Relaxed point defects in Cd7Mg5Sn12As24 (C2)

Each is one defect in a periodic cell, named by the atoms that it adds and removes. Nearby atoms may have rearranged, and its site needn't be the most stable one. Unless it was free, the lattice is the bulk crystal's, which may come from another functional.

One As vacancy (As23Cd7Mg5Sn12, charge +3), relaxed in r2SCAN:
47
Lattice="9.6766 -5.9897 -0.001 9.6766 5.9897 -0.001 -3.871 0 11.6109" pbc="T T T"
Sn 9.689 -0.051 -0.002
Cd 12.906 2.754 0.725
As 7.708 1.462 0.869
As 7.718 -4.501 1.006
Sn 12.539 -2.934 0.965
Sn 15.434 0.003 1.91
As 10.656 -1.451 1.964
Mg 5.859 -0.079 1.969
As 3.964 1.52 2.806
Cd 8.747 -2.985 2.905
As 13.531 1.515 2.934
Sn 8.287 2.693 3.015
As 6.799 -1.499 3.907
Mg 11.596 0.045 3.861
As 6.802 4.589 3.877
Sn 2.246 0.36 4.272
Sn 4.891 -2.99 4.824
As 9.629 1.479 4.837
As 9.714 -4.471 4.876
Cd 4.838 3.03 4.882
As 2.915 -1.56 5.82
As 12.537 -1.449 5.776
Mg -1.86 0.006 5.86
Sn 7.719 -0.034 5.864
As 5.818 -4.537 6.716
Sn 10.659 -2.939 6.814
As 5.79 1.465 6.785
Cd 10.556 2.986 6.826
Sn 13.548 0.006 7.699
As 8.737 -1.475 7.783
Mg 3.904 -0.041 7.771
As 8.653 4.503 7.785
As 1.943 1.443 8.639
Cd 6.787 -3.034 8.665
As 11.64 1.481 8.71
Sn 6.733 2.995 8.682
As 4.769 4.437 9.617
As 4.863 -1.529 9.677
Sn 0.032 -0.01 9.658
Mg 9.688 0.047 9.665
As 7.831 -4.479 10.647
Sn 2.947 -3.013 10.622
As 7.674 1.464 10.569
Cd 2.765 3.008 10.585
Cd 5.671 -5.748 11.232
As 10.576 -1.458 11.608
As 1.069 -1.444 11.582

One As vacancy (As23Cd7Mg5Sn12, charge -3), relaxed in r2SCAN:
47
Lattice="9.6766 -5.9897 -0.001 9.6766 5.9897 -0.001 -3.871 0 11.6109" pbc="T T T"
Cd 9.662 -5.886 0.026
Sn 9.703 -0.033 0.035
As 4.948 -1.462 0.138
Sn 12.652 -3.024 1.024
Cd 12.634 2.911 0.982
As 7.734 -4.384 1.105
As 7.706 1.362 1.092
As 10.58 -1.63 1.943
Sn 15.481 -0.001 1.91
As 10.682 4.516 1.926
Mg 6.094 -0.421 2.376
As 3.995 1.308 2.891
As 13.51 1.359 2.943
Sn 8.771 2.988 2.91
Cd 8.228 -2.538 3.137
Mg 11.537 -0.058 3.831
Sn 1.911 0.032 3.918
As 6.819 4.503 3.862
Sn 4.959 -2.749 4.504
As 9.626 -4.365 4.767
As 9.692 1.489 4.831
Cd 4.868 2.906 4.874
Sn 7.661 -0.224 5.251
Mg 7.757 -5.915 5.798
As 2.875 -1.529 5.787
As 12.563 -1.516 5.797
As 5.753 -4.399 6.594
As 5.984 1.365 6.721
Sn 10.624 -3.003 6.787
Cd 10.567 3.048 6.795
As 8.686 -1.409 7.526
Mg 3.952 -0.005 7.621
Sn 13.551 0.06 7.685
As 8.65 4.582 7.815
Cd 6.795 -2.97 8.59
Sn 6.675 3.01 8.643
As 1.994 1.438 8.674
As 11.589 1.488 8.73
Mg 9.61 -0.028 9.594
As 4.818 -1.484 9.669
As 4.795 4.577 9.696
Sn 0.059 0.006 9.757
As 7.814 -4.432 10.632
As 7.701 1.5 10.591
Sn 2.917 -3.013 10.669
Cd 2.919 2.926 10.689
As 10.644 -1.5 11.573

One As vacancy (As23Cd7Mg5Sn12, charge +1), relaxed in r2SCAN:
47
Lattice="9.6766 -5.9897 -0.001 9.6766 5.9897 -0.001 -3.871 0 11.6109" pbc="T T T"
As 14.473 -1.507 0.017
As 4.992 -1.364 0.02
Sn 9.672 0.033 0.046
Cd 12.954 2.797 0.741
As 7.741 -4.498 1.046
Sn 12.561 -2.998 1.004
As 7.879 1.634 1.114
As 10.663 -1.465 1.95
Sn 15.464 -0.028 1.947
Mg 5.86 0.142 2.024
As 3.699 1.345 2.857
As 13.537 1.496 2.93
Cd 8.739 -2.967 2.992
Sn 8.896 3.222 2.999
Sn 1.656 -0.25 3.707
As 6.753 -1.454 3.878
Mg 11.589 0.025 3.883
As 6.746 4.456 3.873
Sn 4.817 -2.948 4.835
Cd 4.732 2.855 4.805
As 9.627 -4.578 4.874
As 9.704 1.542 4.859
As 2.891 -1.44 5.738
As 12.545 -1.499 5.782
Sn 7.754 0.029 5.793
Mg 17.33 0.008 5.822
Sn 10.66 -3.048 6.744
As 5.739 -4.481 6.761
As 5.81 1.461 6.79
Cd 10.719 3.003 6.831
As 8.778 -1.479 7.699
Mg 3.866 -0.029 7.718
Sn 13.502 0.001 7.718
As 8.694 4.503 7.729
Cd 6.805 -2.966 8.669
As 1.952 1.462 8.686
Sn 6.778 3.006 8.67
As 11.618 1.476 8.794
Sn 0.028 -0.017 9.645
As 4.786 4.428 9.619
As 4.865 -1.461 9.694
Mg 9.675 -0.026 9.674
As 7.817 -4.473 10.627
As 7.718 1.473 10.58
Sn 2.977 -2.987 10.665
Cd 2.862 2.921 10.707
Cd 5.686 -5.778 11.279

One As vacancy (As23Cd7Mg5Sn12, charge -1), loosely relaxed in r2SCAN:
47
Lattice="9.6766 -5.9897 -0.001 9.6766 5.9897 -0.001 -3.871 0 11.6109" pbc="T T T"
As 4.892 -1.48 0.028
Sn 9.678 0.009 0.006
Cd 9.773 5.89 0.017
As 14.537 -1.502 0.056
Cd 12.625 2.937 0.918
As 7.77 -4.549 0.953
Sn 12.633 -3.061 0.985
As 7.708 1.445 0.987
As 10.749 -1.469 1.948
Mg 5.772 -0.004 2.03
Sn 15.515 -0.013 1.998
As 10.722 4.412 1.976
Cd 8.637 -2.818 2.715
As 13.566 1.465 2.931
Sn 8.742 2.98 2.859
As 3.731 1.395 2.954
Mg 11.651 -0.008 3.948
As 6.899 4.553 3.939
As 6.778 -1.488 3.972
Sn 1.522 0.124 3.988
As 9.668 1.471 4.813
Cd 4.801 3.045 4.769
Sn 4.793 -2.97 4.854
Mg 7.966 -5.834 5.77
As 12.432 -1.605 5.834
As 2.902 -1.401 5.762
Sn 7.76 0.036 5.906
Sn 10.285 -3.169 6.523
As 5.839 -4.542 6.691
As 5.775 1.509 6.757
Cd 10.713 3 6.754
Sn 13.538 -0.072 7.679
Mg 3.825 0.027 7.747
As 8.741 4.54 7.726
As 8.761 -1.404 7.824
Cd 6.782 -2.955 8.643
As 1.844 1.522 8.573
Sn 6.779 3.015 8.645
As 11.666 1.469 8.731
As 4.852 4.479 9.645
As 4.821 -1.471 9.686
Sn 0.052 0.012 9.688
Mg 9.732 0.017 9.741
As 7.773 -4.487 10.621
Sn 2.93 -2.994 10.642
As 7.731 1.482 10.576
Cd 2.877 2.927 10.57

One Mg vacancy (As24Cd7Mg4Sn12, charge -2), relaxed in r2SCAN:
47
Lattice="9.6766 -5.9897 -0.001 9.6766 5.9897 -0.001 -3.871 0 11.6109" pbc="T T T"
As 7.723 -4.502 0.951
Sn 12.57 -3.006 0.962
As 7.752 1.48 0.966
Cd 12.59 2.969 0.952
As 10.667 -1.46 1.909
Mg 5.816 0 1.941
Sn 15.481 -0.02 1.943
As 10.663 4.49 1.998
Cd 8.703 -2.977 2.901
As 3.854 1.475 2.885
As 13.556 1.477 2.944
Sn 8.71 2.988 2.894
As 6.748 -1.479 3.901
Mg 11.608 -0.004 3.882
As 6.784 4.482 3.893
Sn 1.958 -0.015 3.967
As 9.678 1.504 4.838
As 9.68 -4.486 4.853
Sn 4.771 -2.928 4.883
Cd 4.87 2.884 4.949
As 12.558 -1.505 5.814
Mg -1.919 0.012 5.811
Sn 7.71 0.051 5.835
As 3.076 -1.231 6.017
As 5.796 -4.498 6.748
Cd 10.759 3.116 6.725
Sn 10.653 -3.027 6.826
As 5.651 1.259 6.915
As 8.736 -1.467 7.743
Sn 13.546 0.005 7.742
As 8.679 4.498 7.746
As 2.071 1.245 8.497
Sn 6.745 2.944 8.619
Cd 6.647 -2.864 8.711
As 11.612 1.497 8.716
As 4.658 -1.3 9.541
Sn 0.035 0.036 9.641
Mg 9.684 0.009 9.687
As 4.832 4.455 9.655
Cd 2.837 2.848 10.498
As 7.753 -4.452 10.596
Sn 2.94 -2.956 10.615
As 7.717 1.487 10.601
Sn 5.783 -0.028 11.547
As 0.98 -1.471 11.601
As 10.644 -1.527 11.603
Cd 5.839 5.97 11.598

One Cd vacancy (As24Cd6Mg5Sn12, charge -2), relaxed in r2SCAN:
47
Lattice="9.6766 -5.9897 -0.001 9.6766 5.9897 -0.001 -3.871 0 11.6109" pbc="T T T"
As 4.862 -1.468 0.001
As 14.493 -1.487 0.004
Sn 9.681 0.007 0.008
As 7.884 -4.736 0.761
Sn 12.562 -3.042 0.883
As 7.744 1.502 0.972
Cd 12.464 3.109 0.986
As 10.473 4.682 1.799
As 10.671 -1.508 1.927
Mg 5.817 0.011 1.942
Sn 15.521 0.043 1.898
Cd 8.67 -3.123 2.745
As 3.852 1.486 2.864
As 13.541 1.502 2.878
Sn 8.751 3.031 2.876
Sn 1.915 -0.031 3.805
As 6.777 -1.529 3.855
Mg 11.648 -0.024 3.862
As 6.788 4.518 3.858
As 9.688 -4.509 4.83
Sn 4.829 -3.006 4.824
As 9.676 1.449 4.791
Cd 4.831 2.985 4.827
As 2.926 -1.463 5.78
Mg -1.923 0.002 5.809
Sn 7.743 -0.024 5.809
As 12.571 -1.475 5.85
Cd 10.631 2.995 6.746
As 5.79 -4.511 6.75
Sn 10.646 -3.003 6.761
As 5.82 1.481 6.802
As 8.716 -1.51 7.764
Mg 3.879 -0.008 7.75
Sn 13.57 -0.015 7.823
As 8.695 4.512 7.765
As 1.949 1.503 8.7
As 11.619 1.505 8.717
Sn 6.715 3.06 8.742
Cd 6.803 -3.11 8.822
As 4.82 -1.506 9.694
Mg 9.695 0.014 9.676
Sn -0.023 0.057 9.705
As 5.006 4.742 9.867
As 7.734 1.494 10.616
Cd 3.018 3.117 10.593
Sn 2.909 -3.028 10.699
As 7.601 -4.719 10.789

One Sn vacancy (As24Cd7Mg5Sn11, charge -4), relaxed in r2SCAN:
47
Lattice="9.6766 -5.9897 -0.001 9.6766 5.9897 -0.001 -3.871 0 11.6109" pbc="T T T"
As 4.876 -1.432 0.049
As 14.503 -1.441 0.027
Sn 9.552 0.101 0.05
Cd 9.761 5.821 0.174
As 7.701 -4.539 0.973
Sn 12.584 -2.958 0.981
Cd 12.427 3.17 0.976
As 7.992 1.752 1.26
As 10.667 -1.423 1.944
Mg 5.986 0.197 1.88
Sn 15.472 -0.047 2.097
As 10.363 4.246 2.181
Cd 8.715 -2.991 2.914
As 3.911 1.533 2.894
As 13.489 1.522 2.885
As 7.046 4.3 3.631
Sn 1.958 -0.074 3.693
As 6.745 -1.444 3.874
Mg 11.476 0.144 3.955
As 9.427 1.631 4.569
As 9.714 -4.585 4.832
Sn 4.819 -2.979 4.8
Cd 5.01 3.151 4.792
Mg 7.7 5.831 5.626
As 2.909 -1.454 5.781
As 12.558 -1.488 5.766
Sn 7.856 0.036 5.798
Cd 10.614 2.834 6.568
As 5.821 -4.565 6.684
Sn 10.638 -3.015 6.735
As 5.813 1.448 6.771
Mg 3.875 -0.021 7.744
Sn 13.55 -0.025 7.729
As 8.703 4.467 7.7
As 8.728 -1.522 7.774
Cd 6.742 -3.05 8.682
As 1.925 1.482 8.695
As 11.626 1.494 8.703
Sn 6.763 2.978 8.689
As 4.82 -1.504 9.692
Sn -0.008 -0.025 9.664
Mg 9.693 -0.001 9.681
As 4.822 4.474 9.683
As 7.731 1.47 10.62
As 7.742 -4.52 10.676
Sn 2.894 -2.997 10.67
Cd 2.907 2.849 10.825

One Sn vacancy (As24Cd7Mg5Sn11, charge -3, atomic moments summing to 0.5 μB), relaxed in r2SCAN:
47
Lattice="9.6766 -5.9897 -0.001 9.6766 5.9897 -0.001 -3.871 0 11.6109" pbc="T T T"
As 14.497 -1.46 0.025
Sn 9.543 0.095 0.048
As 4.867 -1.414 0.063
Cd 9.656 5.916 0.074
As 7.669 -4.496 0.98
Sn 12.568 -2.957 0.984
Cd 12.511 3.035 0.97
As 8.025 1.778 1.278
As 10.664 -1.419 1.94
Mg 5.999 0.209 1.891
As 10.45 4.352 2.039
Sn 15.484 -0.061 2.076
Cd 8.717 -2.971 2.916
As 3.891 1.508 2.886
As 13.502 1.477 2.921
As 7.107 4.299 3.598
Sn 1.921 -0.042 3.784
As 6.746 -1.435 3.877
Mg 11.485 0.101 3.97
As 9.479 1.619 4.602
Sn 4.824 -2.975 4.802
Cd 5.032 3.12 4.777
As 9.676 -4.556 4.857
Mg 7.687 5.829 5.636
As 2.9 -1.472 5.8
As 12.583 -1.518 5.771
Sn 7.857 0.046 5.792
Cd 10.603 2.836 6.611
As 5.813 -4.565 6.685
Sn 10.646 -3.011 6.758
As 5.827 1.456 6.771
Mg 3.872 -0.007 7.739
Sn 13.541 -0.024 7.726
As 8.696 4.469 7.701
As 8.72 -1.523 7.766
Cd 6.73 -3.048 8.678
As 1.92 1.475 8.709
As 11.62 1.485 8.716
Sn 6.765 2.985 8.695
As 4.814 -1.496 9.684
Sn -0.016 -0.032 9.661
Mg 9.691 -0.014 9.68
As 4.795 4.451 9.666
As 7.719 1.452 10.607
As 7.742 -4.517 10.672
Sn 2.878 -2.979 10.656
Cd 2.903 2.828 10.845

One interstitial As atom (As25Cd7Mg5Sn12, charge +1), relaxed in r2SCAN:
49
Lattice="9.6766 -5.9897 -0.001 9.6766 5.9897 -0.001 -3.871 0 11.6109" pbc="T T T"
As 4.885 -1.456 0.018
As 14.533 -1.519 0.02
As 7.705 1.482 0.896
Cd 12.648 2.939 0.9
Sn 12.617 -2.99 0.978
As 7.912 -4.445 1.104
As 10.678 4.48 1.814
As 10.751 -1.418 1.903
Mg 5.819 0.033 1.94
Sn 15.613 0.016 1.866
Sn 8.665 3.104 2.7
As 13.717 1.482 2.819
As 3.857 1.459 2.881
Cd 8.875 -2.899 3.003
As 6.888 -1.392 3.841
Sn 1.894 -0.001 3.752
Mg 11.834 0.013 3.778
As 6.796 4.502 3.837
As 9.603 1.347 4.394
Sn 5.04 -2.992 4.703
Cd 4.833 2.979 4.824
As 9.704 -4.547 4.865
As 2.933 -1.617 5.588
As 11.561 2.128 5.647
As 12.556 -1.489 5.788
Sn 7.738 0.085 5.844
Mg 7.774 5.95 5.763
As 5.846 -4.505 6.71
Sn 10.67 -3.011 6.743
As 5.714 1.433 6.796
As 8.784 -1.444 7.699
Mg 3.788 -0.139 7.716
Sn 13.555 0.033 7.683
As 8.573 4.51 7.811
Cd 10.4 2.755 7.859
Cd 6.805 -2.95 8.638
As 1.926 1.417 8.623
Sn 6.648 2.972 8.725
As 11.795 1.155 9.297
As 4.792 4.524 9.635
As 4.834 -1.503 9.672
Sn -0.005 0.022 9.706
Mg 9.57 -0.108 9.772
Cd 2.861 2.965 10.544
As 7.798 -4.418 10.612
As 7.698 1.475 10.588
Sn 3.022 -2.958 10.842
Cd 5.845 -5.936 11.509
Sn 5.797 0.013 11.594

One interstitial As atom (As25Cd7Mg5Sn12, charge +3), loosely relaxed in r2SCAN:
49
Lattice="9.6766 -5.9897 -0.001 9.6766 5.9897 -0.001 -3.871 0 11.6109" pbc="T T T"
As 14.429 -1.589 0.01
Cd 13.212 3.333 0.805
As 7.714 -4.523 0.984
Sn 12.515 -3.062 0.998
As 7.751 1.489 0.986
Sn 15.425 -0.041 1.832
As 11.195 1.883 1.765
As 10.625 -1.518 1.949
Mg 5.869 0.041 2.036
As 10.59 4.393 1.971
As 3.845 1.419 2.888
Cd 8.675 -3.034 2.955
As 13.502 1.532 2.951
Sn 8.468 3.046 2.972
As 6.748 -1.495 3.924
Mg 11.524 -0.062 3.948
Sn 1.961 -0.035 3.947
As 6.627 4.607 3.922
As 9.654 -4.57 4.849
As 9.599 1.529 4.796
Sn 4.795 -2.872 4.948
Cd 4.804 2.911 4.863
As 12.561 -1.514 5.784
Mg -1.949 0.001 5.846
Sn 7.733 0.004 5.841
As 2.861 -1.465 5.917
As 5.722 -4.556 6.699
Sn 10.644 -2.99 6.72
Cd 10.596 2.949 6.793
As 5.843 1.483 6.865
As 8.766 -1.467 7.729
Sn 13.484 -0.031 7.725
Mg 3.886 0.048 7.775
As 8.655 4.475 7.765
Cd 6.862 -3.049 8.595
As 1.904 1.496 8.618
As 11.56 1.424 8.724
Sn 6.722 3.064 8.76
As 4.889 -1.577 9.549
Sn -0.004 0.045 9.586
Mg 9.682 -0.051 9.743
As 4.732 4.461 9.666
Sn 3.026 -3.1 10.538
As 7.747 -4.528 10.628
Cd 2.822 2.907 10.633
As 7.682 1.474 10.761
As 1.412 -1.218 11.413
Cd 15.456 -0.017 11.511
Sn 5.687 -0.166 11.584

One interstitial As atom (As25Cd7Mg5Sn12, charge -1), loosely relaxed in r2SCAN:
49
Lattice="9.6766 -5.9897 -0.001 9.6766 5.9897 -0.001 -3.871 0 11.6109" pbc="T T T"
Sn 9.719 -0.042 0.029
As 4.952 -1.434 0.135
Sn 12.645 -3.033 0.914
As 7.729 -4.463 0.983
As 7.833 1.512 0.982
Cd 12.644 2.982 0.995
As 10.795 4.724 1.758
As 10.683 -1.623 1.9
Sn 15.512 -0.021 1.912
Mg 6.064 -0.004 2.171
Sn 8.908 3.221 2.726
As 3.968 1.458 2.849
As 13.429 1.241 2.851
Cd 8.615 -2.957 3.014
As 6.885 4.501 3.823
Mg 11.551 -0.234 3.93
Sn 2.02 0.023 3.859
As 8.906 0.152 4
As 6.455 -1.759 4.053
As 10.328 2.048 4.511
As 9.702 -4.556 4.848
Sn 4.554 -3.249 4.834
Cd 4.921 2.977 4.798
As 2.892 -1.491 5.84
Mg 7.763 5.955 5.805
As 12.578 -1.597 5.879
Sn 7.529 -0.343 6.022
As 5.712 -4.647 6.719
Sn 10.614 -3.067 6.796
As 5.8 1.462 6.819
Cd 10.565 3.045 6.911
Mg 3.914 -0.042 7.743
Sn 13.513 -0.088 7.804
As 8.615 4.507 7.831
As 8.721 -1.633 7.931
Cd 6.648 -3.098 8.648
As 1.934 1.363 8.652
As 11.601 1.451 8.759
Sn 6.742 2.946 8.758
As 4.815 -1.51 9.7
Sn 0.045 -0.068 9.747
Mg 9.701 -0.034 9.74
As 4.82 4.449 9.734
As 7.85 -4.472 10.563
As 7.764 1.454 10.648
Cd 2.896 2.855 10.6
Sn 2.886 -2.994 10.669
Cd 5.822 -5.816 11.485
As 10.704 -1.54 11.6

One interstitial As atom (As25Cd7Mg5Sn12, charge -3), loosely relaxed in r2SCAN:
49
Lattice="9.6766 -5.9897 -0.001 9.6766 5.9897 -0.001 -3.871 0 11.6109" pbc="T T T"
Cd 0.109 -0.026 0.001
Cd 12.561 2.941 0.655
As 7.704 -4.548 0.817
Sn 8.833 -0.631 0.769
As 7.464 1.674 0.961
Sn 12.967 -3.283 1.06
As 11.311 -0.153 1.136
Mg 6.014 -0.254 1.935
Sn 15.46 0.049 1.922
As 10.684 4.423 1.978
As 11.281 -2.168 2.591
Cd 8.783 -3.055 2.681
Sn 8.615 3.021 2.84
As 13.604 1.66 2.88
As 4.115 1.099 2.967
Mg 11.581 0.241 3.724
Sn 1.973 -0.063 3.932
As 6.772 4.601 3.87
As 6.944 -1.589 3.976
Cd 4.798 2.995 4.706
As 9.708 -4.519 4.82
As 9.614 1.553 4.791
Sn 4.923 -2.938 4.879
As 12.532 -1.372 5.626
Mg 7.699 -5.854 5.773
Sn 7.743 0.054 5.842
As 3.01 -1.456 5.903
Sn 10.654 -2.912 6.677
As 5.841 1.614 6.737
As 5.787 -4.442 6.836
Cd 10.707 2.981 6.765
As 8.827 4.677 7.575
Sn 13.507 0.01 7.673
As 8.786 -1.394 7.779
Mg 3.986 0.106 7.798
As 2.011 1.625 8.62
Sn 6.986 3.126 8.588
As 11.509 1.382 8.719
Cd 6.779 -2.869 8.777
As 5.005 4.59 9.514
Sn 0.111 0.079 9.581
As 4.816 -1.377 9.769
Mg 9.473 0.116 9.874
Sn 2.916 -3.01 10.462
As 7.41 1.492 10.493
Cd 3.038 3.203 10.533
As 7.88 -4.474 10.654
As 1.035 -1.472 11.494
As 10.682 -1.46 11.594

One interstitial As atom (As25Cd7Mg5Sn12, charge +2, atomic moments summing to 0.5 μB), relaxed in r2SCAN:
49
Lattice="9.6766 -5.9897 -0.001 9.6766 5.9897 -0.001 -3.871 0 11.6109" pbc="T T T"
As 4.876 -1.462 0.011
As 14.525 -1.521 0.038
As 7.732 1.472 0.924
Cd 12.63 2.944 0.894
Sn 12.602 -2.989 0.986
As 7.835 -4.477 1.051
As 10.679 4.491 1.817
As 10.71 -1.447 1.893
Mg 5.824 0.028 1.93
Sn 15.563 -0.003 1.902
Sn 8.681 3.113 2.71
As 3.859 1.443 2.869
As 13.676 1.508 2.855
Cd 8.836 -2.954 2.955
As 6.912 -1.379 3.837
Sn 1.89 0 3.755
Mg 11.797 -0.046 3.764
As 6.797 4.49 3.848
As 9.654 1.421 4.49
Sn 5.072 -2.981 4.715
Cd 4.85 2.946 4.802
As 9.706 -4.544 4.855
As 2.961 -1.598 5.604
As 11.665 2.11 5.707
Mg 7.769 5.972 5.735
As 12.578 -1.519 5.768
Sn 7.782 0.04 5.871
As 5.862 -4.496 6.717
Sn 10.689 -3.028 6.74
As 5.76 1.426 6.774
As 8.818 -1.47 7.72
Mg 3.828 -0.125 7.728
Sn 13.603 -0.017 7.655
Cd 10.291 2.864 7.829
As 8.482 4.589 7.841
Cd 6.813 -2.947 8.646
As 1.934 1.405 8.629
Sn 6.621 2.962 8.736
As 11.782 1.226 9.133
As 4.849 -1.501 9.675
Sn -0.009 0.045 9.727
As 4.762 4.51 9.662
Mg 9.608 -0.101 9.774
As 7.785 -4.412 10.624
As 7.712 1.472 10.58
Cd 2.841 2.94 10.574
Sn 3 -2.944 10.79
Cd 5.84 -5.935 11.511
Sn 5.809 0.012 11.59

One interstitial As atom (As25Cd7Mg5Sn12, charge -2, atomic moments summing to 0.5 μB), loosely relaxed in r2SCAN:
49
Lattice="9.6766 -5.9897 -0.001 9.6766 5.9897 -0.001 -3.871 0 11.6109" pbc="T T T"
As 14.537 -1.476 0.01
Cd 0.09 -0.034 0.011
Sn 9.001 -0.427 0.568
Cd 12.539 2.944 0.657
As 7.71 -4.528 0.831
As 7.427 1.65 0.997
Sn 12.897 -3.276 1.057
As 11.42 -0.085 1.178
Sn 15.469 0.044 1.938
Mg 5.947 -0.249 1.953
As 10.673 4.415 1.975
As 11.219 -2.13 2.604
Cd 8.758 -3.008 2.684
As 13.601 1.649 2.87
Sn 8.624 3.019 2.871
As 4.065 1.135 2.962
Mg 11.606 0.233 3.806
Sn 1.956 -0.069 3.93
As 6.771 4.587 3.883
As 6.945 -1.55 3.963
Cd 4.794 2.989 4.722
As 9.702 -4.509 4.799
As 9.625 1.555 4.808
Sn 4.938 -2.948 4.852
As 12.556 -1.378 5.677
Mg 7.712 -5.856 5.774
As 3.035 -1.457 5.885
Sn 7.758 0.061 5.854
Sn 10.66 -2.924 6.67
As 5.841 1.599 6.739
As 5.794 -4.443 6.824
Cd 10.724 3.003 6.761
As 8.827 4.67 7.583
Sn 13.526 0.014 7.7
As 8.795 -1.411 7.771
Mg 3.986 0.1 7.788
As 2.003 1.596 8.609
Sn 6.973 3.126 8.581
As 11.51 1.378 8.702
Cd 6.816 -2.9 8.767
As 4.989 4.569 9.543
Sn 0.108 0.066 9.588
As 4.8 -1.451 9.725
Mg 9.5 0.084 9.852
Sn 2.886 -3.04 10.478
As 7.425 1.468 10.467
Cd 2.992 3.17 10.515
As 7.864 -4.499 10.653
As 1.026 -1.488 11.502

One interstitial Sn atom (As24Cd7Mg5Sn13, charge +4), loosely relaxed in r2SCAN:
49
Lattice="9.6766 -5.9897 -0.001 9.6766 5.9897 -0.001 -3.871 0 11.6109" pbc="T T T"
Cd 9.644 -5.946 0.026
Sn 12.552 -2.796 0.821
Cd 12.573 2.906 0.873
As 7.677 -4.484 0.976
As 7.709 1.434 0.96
Mg 5.834 -0.112 1.76
As 10.573 4.348 1.83
As 10.712 -1.332 1.937
Sn 15.494 -0.025 1.959
Cd 8.871 -2.992 2.724
As 3.718 1.34 2.678
As 13.538 1.439 2.855
Sn 8.669 2.913 2.861
Sn 1.656 -0.026 3.699
Mg 11.674 0.015 3.934
As 6.847 4.482 3.852
As 6.734 -1.435 4.015
As 9.585 -4.434 4.826
Sn 4.818 -3.177 4.826
Sn 4.832 0.251 4.833
As 9.748 1.526 4.81
Cd 4.832 3.189 4.813
As 2.944 -1.4 5.683
As 12.531 -1.507 5.845
Mg 17.387 0.023 5.758
Sn 8.008 -0.021 5.977
As 5.798 -4.553 6.777
Sn 10.677 -3.064 6.778
Cd 10.427 2.956 6.925
As 5.946 1.372 6.971
Sn 13.533 -0.003 7.743
As 8.645 4.654 7.761
As 8.839 -1.569 7.857
Mg 3.884 -0.094 7.952
Cd 6.807 -3.038 8.691
As 1.951 1.431 8.674
As 11.645 1.507 8.699
Sn 6.771 3.21 8.825
Sn 0.032 0.032 9.723
Mg 9.744 0.056 9.682
As 4.754 4.54 9.714
As 4.876 -1.595 9.754
As 7.691 1.456 10.505
Sn 2.903 -3.018 10.632
Cd 2.866 2.93 10.63
As 7.77 -4.502 10.694
As 0.95 -1.57 11.55
As 10.692 -1.436 11.589
Sn 5.782 0.026 11.575

One interstitial Sn atom (As24Cd7Mg5Sn13, charge +2), loosely relaxed in r2SCAN:
49
Lattice="9.6766 -5.9897 -0.001 9.6766 5.9897 -0.001 -3.871 0 11.6109" pbc="T T T"
As 4.866 -1.474 0.029
Cd 9.671 5.914 0.046
Sn 12.588 -3.093 0.892
As 7.703 -4.502 0.98
As 7.746 1.433 0.985
Cd 12.623 2.952 0.951
Sn 15.371 -0.21 1.697
As 10.935 -1.299 1.831
Mg 5.806 -0.005 1.944
As 10.664 4.426 1.976
Cd 9.027 -2.671 2.776
As 3.843 1.459 2.872
As 13.636 1.502 2.943
Sn 8.708 2.961 2.885
Sn 6.91 -4.402 3.82
Sn 1.87 0.04 3.839
As 6.768 4.482 3.813
As 6.692 -1.47 3.928
Mg 11.702 0.054 3.937
As 9.638 -4.433 4.845
As 9.67 1.448 4.789
Cd 4.812 2.963 4.835
Sn 4.57 -2.803 4.983
As 12.561 -1.502 5.824
Sn 7.766 0.007 5.842
As 2.711 -1.303 5.943
Mg 7.796 5.851 5.969
As 5.744 -4.491 6.727
Sn 10.629 -2.952 6.805
As 5.821 1.482 6.779
Cd 10.608 2.902 6.776
As 8.715 -1.474 7.759
Sn 13.53 -0.025 7.76
Mg 3.927 0.053 7.816
As 8.723 4.427 7.836
As 1.873 1.43 8.639
Cd 6.765 -3.002 8.677
As 11.635 1.471 8.748
Sn 6.76 2.986 8.711
Mg 9.659 0.041 9.641
As 4.829 -1.503 9.692
Sn -0.013 -0.023 9.719
As 4.838 4.471 9.663
As 7.693 -4.55 10.61
Sn 2.889 -2.966 10.637
As 7.73 1.495 10.604
Cd 2.966 2.868 10.576
As 10.591 -1.665 11.388
Sn 5.821 0.03 11.564

One interstitial Sn atom (As24Cd7Mg5Sn13, charge +3, atomic moments summing to 0.6 μB), relaxed in r2SCAN:
49
Lattice="9.6766 -5.9897 -0.001 9.6766 5.9897 -0.001 -3.871 0 11.6109" pbc="T T T"
Cd 9.657 -5.948 0.016
Sn 12.52 -2.862 0.794
Cd 12.599 2.947 0.911
As 7.679 -4.488 0.957
As 7.718 1.463 0.968
Mg 5.828 -0.051 1.822
As 10.683 -1.395 1.918
Sn 15.487 -0.031 1.931
As 10.607 4.405 1.863
Cd 8.831 -3.023 2.775
As 3.753 1.49 2.756
As 13.533 1.42 2.855
Sn 8.687 2.953 2.862
Sn 1.728 0.007 3.748
As 6.845 4.511 3.846
Mg 11.65 -0.019 3.895
As 6.79 -1.526 3.968
Sn 4.819 -3.199 4.827
Sn 4.83 0.159 4.84
As 9.739 1.507 4.782
Cd 4.834 3.179 4.811
As 9.603 -4.461 4.859
As 2.889 -1.496 5.747
As 12.531 -1.486 5.844
Mg 7.736 5.979 5.792
Sn 7.957 0 5.931
As 5.798 -4.581 6.772
Sn 10.667 -3.034 6.779
As 5.93 1.478 6.91
Cd 10.495 2.936 6.873
As 8.805 -1.535 7.825
Sn 13.531 -0.012 7.763
As 8.672 4.583 7.771
Mg 3.889 -0.049 7.898
Cd 6.772 -3.009 8.65
As 1.944 1.446 8.669
As 11.637 1.496 8.721
Sn 6.796 3.149 8.85
As 4.857 -1.55 9.728
Sn 0.026 0.024 9.704
Mg 9.722 0.048 9.679
As 4.776 4.514 9.715
As 7.74 -4.502 10.608
Sn 2.899 -2.995 10.633
As 7.718 1.456 10.584
Cd 2.856 2.946 10.631
As 0.971 -1.517 11.581
As 10.653 -1.453 11.579
Sn 5.78 0.026 11.593
